Relaxed point defects in Pt5PaSi (P4/mmm)

Each is one defect in a periodic cell, named by the atoms that it adds and removes. Nearby atoms may have rearranged, and its site needn't be the most stable one. Unless it was free, the lattice is the bulk crystal's, which may come from another functional.

One Pt vacancy (Pa8Pt39Si8), relaxed in r2SCAN:
55
Lattice="0 -8.196 7.0518 -8.196 0 7.0518 -16.3921 -16.3921 14.1036" pbc="T T T"
Si -4.098 -4.098 3.526
Si 0 -4.098 3.526
Si -4.098 0 3.526
Pt -2.048 -4.115 4.963
Pt -4.115 -2.048 4.963
Pt -8.196 -8.196 7.052
Pt -4.097 -8.196 7.052
Pa -1.991 -6.205 7.052
Pa -6.139 -6.139 7.052
Pt -8.196 -4.097 7.052
Pt -4.098 -4.098 7.052
Pa -6.205 -1.991 7.052
Pt -8.196 -10.248 9.145
Pt -4.081 -10.244 9.14
Pt -10.248 -8.196 9.145
Pt -6.144 -8.196 9.145
Pt -8.196 -6.144 9.145
Pt -10.244 -4.081 9.14
Si -12.294 -12.294 10.578
Si -8.196 -12.294 10.578
Si -12.294 -8.196 10.578
Si -8.196 -8.196 10.59
Pt -10.244 -12.278 12.015
Pt -6.148 -12.278 12.015
Pt -12.278 -10.244 12.015
Pt -8.196 -10.226 12.025
Pt -10.226 -8.196 12.025
Pt -6.166 -8.196 12.025
Pt -8.196 -6.166 12.025
Pt -12.278 -6.148 12.015
Pt -12.295 -16.392 14.104
Pa -14.401 -14.401 14.104
Pa -10.253 -14.335 14.104
Pt -16.392 -12.295 14.104
Pt -12.294 -12.294 14.104
Pa -14.335 -10.253 14.104
Pa -10.187 -10.187 14.104
Pt -16.392 -18.422 16.182
Pt -12.311 -18.44 16.192
Pt -18.422 -16.392 16.182
Pt -14.362 -16.392 16.182
Pt -16.392 -14.362 16.182
Pt -12.311 -14.344 16.192
Pt -18.44 -12.311 16.192
Pt -14.344 -12.311 16.192
Si -16.392 -16.392 17.617
Pt -14.344 -20.507 19.067
Pt -16.392 -18.444 19.062
Pt -18.444 -16.392 19.062
Pt -14.341 -16.392 19.062
Pt -20.507 -14.344 19.067
Pt -16.392 -14.341 19.062
Pa -18.449 -18.449 21.155
Pt -20.474 -22.54 23.244
Pt -22.54 -20.474 23.244
